Relaxed structures from a DFT study of RhCl(CO) adsorbed on Rh(211)

They can include metastable forms and reference structures, such as a clean host or a free molecule. Learned potentials proposed many of the starting structures, and made any amorphous part.

A slab (CClORh73), relaxed in rev-vdW-DF2 with the first 36 atoms held:
76
Lattice="10.4379 0 0 -2.0876 10.227 0 0 0 25" pbc="T T F"
Rh 9.394 0.852 6
Rh 7.307 2.557 6
Rh 5.219 4.261 6
Rh 3.131 5.966 6
Rh 1.044 7.67 6
Rh -1.044 9.375 6
Rh 3.479 0 6.778
Rh 1.392 1.704 6.778
Rh -0.696 3.409 6.778
Rh 7.654 5.114 6.778
Rh 5.567 6.818 6.778
Rh 3.479 8.523 6.778
Rh 5.915 0.852 7.556
Rh 3.827 2.557 7.556
Rh 1.74 4.261 7.556
Rh -0.348 5.966 7.556
Rh 8.002 7.67 7.556
Rh 5.915 9.375 7.556
Rh 0 0 8.334
Rh 8.35 1.704 8.334
Rh 6.263 3.409 8.334
Rh 4.175 5.114 8.334
Rh 2.088 6.818 8.334
Rh 0 8.523 8.334
Rh 2.436 0.852 9.112
Rh 0.348 2.557 9.112
Rh 8.698 4.261 9.112
Rh 6.611 5.966 9.112
Rh 4.523 7.67 9.112
Rh 2.436 9.375 9.112
Rh 6.959 0 9.89
Rh 4.871 1.704 9.89
Rh 2.783 3.409 9.89
Rh 0.696 5.114 9.89
Rh -1.392 6.818 9.89
Rh 6.959 8.523 9.89
Rh 9.384 0.838 10.649
Rh 1.032 7.657 10.649
Rh 7.292 2.544 10.665
Rh 5.209 4.249 10.65
Rh 3.122 5.949 10.665
Rh -1.05 9.367 10.65
Rh 1.374 1.681 11.397
Rh 9.726 3.389 11.4
Rh 7.633 5.096 11.409
Rh 5.554 6.793 11.409
Rh 3.463 8.502 11.4
Rh 1.372 10.205 11.397
Rh 5.895 0.86 12.198
Rh 3.822 2.55 12.185
Rh 1.752 4.244 12.198
Rh -0.348 5.965 12.173
Rh 7.99 7.655 12.189
Rh 5.914 9.374 12.173
Rh 0 0.002 13.035
Rh 8.353 1.704 13.031
Rh 6.296 3.393 13.011
Rh 4.153 5.143 13.012
Rh 2.087 6.82 13.032
Rh 0.002 8.523 13.036
Rh 2.412 0.823 13.687
Rh 0.332 2.544 13.689
Rh 8.718 4.255 13.703
Rh 4.513 7.689 13.703
Rh 2.426 9.357 13.688
Rh 6.62 5.977 13.868
Rh 0.667 5.082 14.416
Rh -1.365 6.796 14.415
Rh 6.932 8.544 14.415
Rh 4.846 10.193 14.416
Rh 4.872 1.632 14.477
Rh 2.711 3.396 14.477
Rh 5.199 4.233 15.198
C 6.382 5.679 15.844
Cl 3.892 2.636 16.465
O 6.753 6.126 16.871

A slab (CClORh73), relaxed in rev-vdW-DF2 with the first 36 atoms held:
76
Lattice="10.4379 0 0 -2.0876 10.227 0 0 0 25" pbc="T T F"
Rh 9.394 0.852 6
Rh 7.307 2.557 6
Rh 5.219 4.261 6
Rh 3.131 5.966 6
Rh 1.044 7.67 6
Rh -1.044 9.375 6
Rh 3.479 0 6.778
Rh 1.392 1.704 6.778
Rh -0.696 3.409 6.778
Rh 7.654 5.114 6.778
Rh 5.567 6.818 6.778
Rh 3.479 8.523 6.778
Rh 5.915 0.852 7.556
Rh 3.827 2.557 7.556
Rh 1.74 4.261 7.556
Rh -0.348 5.966 7.556
Rh 8.002 7.67 7.556
Rh 5.915 9.375 7.556
Rh 0 0 8.334
Rh 8.35 1.704 8.334
Rh 6.263 3.409 8.334
Rh 4.175 5.114 8.334
Rh 2.088 6.818 8.334
Rh 0 8.523 8.334
Rh 2.436 0.852 9.112
Rh 0.348 2.557 9.112
Rh 8.698 4.261 9.112
Rh 6.611 5.966 9.112
Rh 4.523 7.67 9.112
Rh 2.436 9.375 9.112
Rh 6.959 0 9.89
Rh 4.871 1.704 9.89
Rh 2.783 3.409 9.89
Rh 0.696 5.114 9.89
Rh -1.392 6.818 9.89
Rh 6.959 8.523 9.89
Rh 9.386 0.835 10.639
Rh 7.297 2.545 10.652
Rh 5.209 4.251 10.653
Rh 3.126 5.954 10.652
Rh 1.037 7.657 10.651
Rh -1.056 9.358 10.658
Rh 1.373 1.68 11.404
Rh 9.722 3.393 11.399
Rh 7.645 5.085 11.432
Rh 5.554 6.795 11.404
Rh 3.464 8.493 11.399
Rh 1.376 10.197 11.402
Rh 5.908 0.844 12.175
Rh 3.826 2.556 12.174
Rh 1.735 4.25 12.175
Rh -0.359 5.953 12.193
Rh 8.001 7.671 12.186
Rh 5.912 9.367 12.176
Rh 0.023 0.002 13.024
Rh 8.337 1.701 12.951
Rh 6.244 3.404 13.016
Rh 4.178 5.122 13.046
Rh 2.077 6.814 13.034
Rh -0.005 8.514 13.025
Rh 2.453 0.838 13.705
Rh 0.37 2.536 13.711
Rh 6.602 5.978 13.701
Rh 4.508 7.66 13.706
Rh 2.442 9.357 13.698
Rh 8.68 4.233 13.783
Rh 4.845 1.661 14.416
Rh 2.772 3.369 14.414
Rh 0.694 5.086 14.414
Rh 9.033 6.783 14.425
Rh 4.824 10.207 14.428
Rh 6.97 8.509 14.515
Rh 9.232 0.918 15.289
Cl 8.659 3.101 15.938
C 7.853 9.41 16.004
O 8.51 9.254 16.972

A slab (CClORh73), relaxed in rev-vdW-DF2 with the first 36 atoms held:
76
Lattice="10.4379 0 0 -2.0876 10.227 0 0 0 25" pbc="T T F"
Rh 9.394 0.852 6
Rh 7.307 2.557 6
Rh 5.219 4.261 6
Rh 3.131 5.966 6
Rh 1.044 7.67 6
Rh -1.044 9.375 6
Rh 3.479 0 6.778
Rh 1.392 1.704 6.778
Rh -0.696 3.409 6.778
Rh 7.654 5.114 6.778
Rh 5.567 6.818 6.778
Rh 3.479 8.523 6.778
Rh 5.915 0.852 7.556
Rh 3.827 2.557 7.556
Rh 1.74 4.261 7.556
Rh -0.348 5.966 7.556
Rh 8.002 7.67 7.556
Rh 5.915 9.375 7.556
Rh 0 0 8.334
Rh 8.35 1.704 8.334
Rh 6.263 3.409 8.334
Rh 4.175 5.114 8.334
Rh 2.088 6.818 8.334
Rh 0 8.523 8.334
Rh 2.436 0.852 9.112
Rh 0.348 2.557 9.112
Rh 8.698 4.261 9.112
Rh 6.611 5.966 9.112
Rh 4.523 7.67 9.112
Rh 2.436 9.375 9.112
Rh 6.959 0 9.89
Rh 4.871 1.704 9.89
Rh 2.783 3.409 9.89
Rh 0.696 5.114 9.89
Rh -1.392 6.818 9.89
Rh 6.959 8.523 9.89
Rh 7.303 2.55 10.649
Rh 3.127 5.944 10.641
Rh 1.032 7.657 10.648
Rh 9.381 0.838 10.652
Rh 5.209 4.246 10.653
Rh -1.058 9.357 10.667
Rh 1.372 1.687 11.396
Rh 9.724 3.388 11.4
Rh 7.637 5.09 11.398
Rh 5.551 6.794 11.403
Rh 3.456 8.5 11.409
Rh 1.374 10.206 11.399
Rh 5.911 0.85 12.177
Rh 3.823 2.561 12.175
Rh 1.716 4.275 12.204
Rh -0.351 5.964 12.182
Rh 8.011 7.656 12.206
Rh 5.912 9.37 12.177
Rh 10.428 0 13.033
Rh 8.345 1.703 13.042
Rh 6.259 3.407 13.038
Rh 4.172 5.111 13.031
Rh 2.116 6.812 12.993
Rh -0.009 8.549 13.019
Rh 2.42 0.868 13.694
Rh 0.339 2.535 13.692
Rh 8.678 4.239 13.689
Rh 6.602 5.956 13.693
Rh 4.523 7.657 13.712
Rh 2.428 9.364 13.745
Rh 4.837 1.674 14.409
Rh 2.759 3.365 14.414
Rh 6.914 8.491 14.42
Rh 4.839 10.182 14.412
Rh 0.706 5.083 14.455
Rh 8.978 6.8 14.476
Rh 1.049 7.73 15.282
C 0.907 9.264 16.302
Cl -0.226 6.007 16.457
O 0.779 10.167 17.016

A slab (CClORh73), relaxed in rev-vdW-DF2 with the first 36 atoms held:
76
Lattice="10.4379 0 0 -2.0876 10.227 0 0 0 25" pbc="T T F"
Rh 9.394 0.852 6
Rh 7.307 2.557 6
Rh 5.219 4.261 6
Rh 3.131 5.966 6
Rh 1.044 7.67 6
Rh -1.044 9.375 6
Rh 3.479 0 6.778
Rh 1.392 1.704 6.778
Rh -0.696 3.409 6.778
Rh 7.654 5.114 6.778
Rh 5.567 6.818 6.778
Rh 3.479 8.523 6.778
Rh 5.915 0.852 7.556
Rh 3.827 2.557 7.556
Rh 1.74 4.261 7.556
Rh -0.348 5.966 7.556
Rh 8.002 7.67 7.556
Rh 5.915 9.375 7.556
Rh 0 0 8.334
Rh 8.35 1.704 8.334
Rh 6.263 3.409 8.334
Rh 4.175 5.114 8.334
Rh 2.088 6.818 8.334
Rh 0 8.523 8.334
Rh 2.436 0.852 9.112
Rh 0.348 2.557 9.112
Rh 8.698 4.261 9.112
Rh 6.611 5.966 9.112
Rh 4.523 7.67 9.112
Rh 2.436 9.375 9.112
Rh 6.959 0 9.89
Rh 4.871 1.704 9.89
Rh 2.783 3.409 9.89
Rh 0.696 5.114 9.89
Rh -1.392 6.818 9.89
Rh 6.959 8.523 9.89
Rh 9.393 0.834 10.648
Rh 7.296 2.547 10.643
Rh 5.204 4.252 10.649
Rh 3.124 5.957 10.654
Rh 1.038 7.659 10.656
Rh -1.052 9.365 10.652
Rh 1.369 1.692 11.432
Rh 9.733 3.39 11.392
Rh 7.642 5.087 11.41
Rh 5.548 6.797 11.401
Rh 3.461 8.498 11.399
Rh 1.375 10.208 11.406
Rh 5.911 0.85 12.183
Rh 3.835 2.548 12.197
Rh 1.728 4.237 12.191
Rh -0.349 5.952 12.18
Rh 8.004 7.669 12.175
Rh 5.901 9.37 12.194
Rh 8.348 1.693 12.913
Rh 6.254 3.428 13.01
Rh 4.167 5.112 13.041
Rh 2.087 6.812 13.045
Rh 0.009 8.514 13.041
Rh -2.07 10.198 13.014
Rh 2.448 0.838 13.703
Rh 8.689 4.277 13.733
Rh 6.6 5.959 13.697
Rh 4.518 7.667 13.699
Rh 2.436 9.358 13.702
Rh 0.306 2.511 13.904
Rh 2.765 3.38 14.422
Rh 0.681 5.103 14.427
Rh 9.009 6.789 14.414
Rh 6.946 8.473 14.421
Rh 4.853 1.72 14.46
Rh 4.908 10.19 14.463
Rh 8.479 2.2 15.379
C -0.055 1.916 15.758
Cl 6.385 1.493 16.321
O 0.506 1.554 16.733

A slab (CClORh73), relaxed in rev-vdW-DF2 with the first 36 atoms held:
76
Lattice="10.4379 0 0 -2.0876 10.227 0 0 0 25" pbc="T T F"
Rh 9.394 0.852 6
Rh 7.307 2.557 6
Rh 5.219 4.261 6
Rh 3.131 5.966 6
Rh 1.044 7.67 6
Rh -1.044 9.375 6
Rh 3.479 0 6.778
Rh 1.392 1.704 6.778
Rh -0.696 3.409 6.778
Rh 7.654 5.114 6.778
Rh 5.567 6.818 6.778
Rh 3.479 8.523 6.778
Rh 5.915 0.852 7.556
Rh 3.827 2.557 7.556
Rh 1.74 4.261 7.556
Rh -0.348 5.966 7.556
Rh 8.002 7.67 7.556
Rh 5.915 9.375 7.556
Rh 0 0 8.334
Rh 8.35 1.704 8.334
Rh 6.263 3.409 8.334
Rh 4.175 5.114 8.334
Rh 2.088 6.818 8.334
Rh 0 8.523 8.334
Rh 2.436 0.852 9.112
Rh 0.348 2.557 9.112
Rh 8.698 4.261 9.112
Rh 6.611 5.966 9.112
Rh 4.523 7.67 9.112
Rh 2.436 9.375 9.112
Rh 6.959 0 9.89
Rh 4.871 1.704 9.89
Rh 2.783 3.409 9.89
Rh 0.696 5.114 9.89
Rh -1.392 6.818 9.89
Rh 6.959 8.523 9.89
Rh 7.3 2.545 10.65
Rh 5.215 4.252 10.65
Rh -1.054 9.356 10.646
Rh 9.387 0.834 10.658
Rh 3.125 5.953 10.652
Rh 1.032 7.657 10.655
Rh 1.371 1.687 11.398
Rh 9.735 3.376 11.435
Rh 7.644 5.088 11.401
Rh 5.551 6.792 11.399
Rh 3.463 8.493 11.403
Rh 1.368 10.205 11.41
Rh 5.912 0.849 12.175
Rh 3.828 2.559 12.168
Rh 1.733 4.253 12.187
Rh -0.35 5.966 12.173
Rh 7.997 7.662 12.185
Rh 5.908 9.37 12.17
Rh 10.421 0.003 12.983
Rh 8.334 1.693 13.018
Rh 6.266 3.41 13.039
Rh 4.17 5.111 13.04
Rh 2.076 6.81 13.026
Rh 0.03 8.512 13.043
Rh 2.471 0.834 13.703
Rh 8.686 4.263 13.697
Rh 6.591 5.932 13.696
Rh 4.524 7.652 13.694
Rh 2.456 9.357 13.711
Rh 0.321 2.55 13.771
Rh 4.863 1.665 14.408
Rh 2.78 3.398 14.416
Rh 0.66 5.1 14.423
Rh 4.848 10.182 14.417
Rh 9.021 6.802 14.502
Rh 6.89 8.469 14.498
Rh -1.178 9.423 15.225
Cl 0.667 1.458 15.918
C 8.19 7.877 16.059
O 7.985 7.585 17.194
